Relaxed surfaces of CdSn23O36 (P1)

Miller indices refer to the conventional cell with roughly a = 9.4 Å, b = 9.4 Å, c = 13.9 Å, alpha = 83.6°, beta = 83.6°, gamma = 120.0°. A slab's termination, or an adsorbate's site, needn't be the most stable one. Unless it was free, the lattice is the bulk crystal's, which may come from another functional.

A (001) slab (1 Cd, 36 O and 23 Sn atoms), relaxed in r2SCAN+rVV10 with the first 24 atoms held:
60
Lattice="9.2476 0 0 -4.6238 8.0088 0 0 0 25.5966" pbc="T T F"
O 0.057 1.741 10.496
O 6.104 1.748 10.482
O 3.087 1.847 10.485
O 1.477 4.414 10.5
O 4.682 4.411 10.486
O -1.54 4.526 10.5
O -3.147 7.088 10.496
O 0.066 7.081 10.497
O 3.087 7.191 10.493
Sn 3.086 0 11.581
Sn 7.702 2.67 11.581
Sn 3.084 5.339 11.581
Sn 6.166 0.001 14.025
Sn 1.542 2.67 14.006
Sn -3.082 5.34 14.022
O 1.538 0.807 15.073
O 4.559 0.935 15.096
O 7.779 0.925 15.096
O -0.069 3.605 15.073
O 3.157 3.598 15.073
O 1.536 6.15 15.096
O 6.163 3.562 15.201
O -1.541 6.226 15.2
O 4.628 6.231 15.201
Sn 3.08 -0.001 7.19
Sn -1.539 2.67 7.19
Sn 3.083 5.34 7.19
O 7.706 0.814 8.272
O 1.476 0.93 8.276
O 4.689 0.923 8.27
O 3.078 3.486 8.274
O 0.063 3.596 8.281
O 6.104 3.6 8.273
O -1.541 6.157 8.28
O 1.479 6.264 8.277
O 4.691 6.266 8.274
Sn 0 0.001 9.383
Sn 1.54 2.669 9.391
Sn 4.624 2.669 9.375
Sn -3.082 5.341 9.389
Sn 0.001 5.34 9.388
Sn 1.543 8.008 9.385
Sn 0.006 0.021 16.232
Sn 3.079 0.023 16.224
Sn -1.519 2.663 16.224
Sn 4.604 2.664 16.232
Sn 0.016 5.325 16.231
Sn 3.066 5.324 16.224
O -0.055 1.749 17.323
O 3.138 1.747 17.323
O 6.168 1.842 17.306
O 1.543 4.514 17.323
O -0.054 7.09 17.306
O 3.136 7.086 17.306
O -1.286 4.3 17.427
O 4.367 4.304 17.427
O -3.079 7.415 17.427
Cd -3.082 5.339 17.736
Sn 6.166 0 18.403
Sn 1.542 2.67 18.421

A (001) slab (1 Cd, 36 O and 23 Sn atoms), relaxed in r2SCAN+rVV10 with the first 24 atoms held:
60
Lattice="9.2476 0 0 -4.6238 8.0088 0 0 0 25.479" pbc="T T F"
O -0.057 1.749 10.501
O 3.139 1.746 10.502
O 6.17 1.842 10.488
O 1.544 4.515 10.501
O -0.056 7.092 10.488
O 3.135 7.084 10.488
O -1.298 4.303 10.61
O 4.377 4.313 10.61
O -3.076 7.402 10.61
Cd -3.082 5.339 11.054
Sn 6.166 0 11.581
Sn 1.542 2.67 11.591
Sn 0.004 0 13.898
Sn 4.625 2.672 13.898
Sn -0.004 5.338 13.898
O 4.617 0.819 14.986
O 1.602 0.924 14.996
O 7.649 0.932 14.984
O 0 3.491 14.994
O 3.023 3.594 14.992
O 6.244 3.605 14.971
O 4.625 6.139 14.969
O -1.619 6.276 14.973
O 1.606 6.259 14.982
Sn 6.166 0 7.208
Sn 1.542 2.67 7.185
Sn -3.082 5.34 7.208
O 1.54 0.806 8.255
O 4.557 0.933 8.279
O 7.777 0.927 8.279
O -0.072 3.603 8.254
O 3.156 3.6 8.255
O 1.539 6.15 8.279
O 6.164 3.562 8.384
O -1.542 6.227 8.384
O 4.626 6.23 8.383
Sn 0.008 0.017 9.414
Sn 3.078 0.019 9.406
Sn -1.521 2.665 9.406
Sn 4.607 2.667 9.414
Sn 0.012 5.325 9.414
Sn 3.07 5.326 9.406
Sn 3.081 0.001 16.098
Sn 6.165 0 16.082
Sn -1.54 2.672 16.096
Sn 1.542 2.67 16.098
Sn -3.082 5.34 16.095
Sn 3.084 5.337 16.093
O 3.018 1.742 17.21
O 6.225 1.744 17.195
O -0.001 1.856 17.21
O -1.604 4.417 17.205
O 1.609 4.413 17.208
O 4.626 4.521 17.203
O -3.022 7.081 17.206
O 3.023 7.086 17.193
O 0.002 7.188 17.195
Sn 9.245 0.001 18.29
Sn 4.625 2.668 18.29
Sn 0.003 5.341 18.29
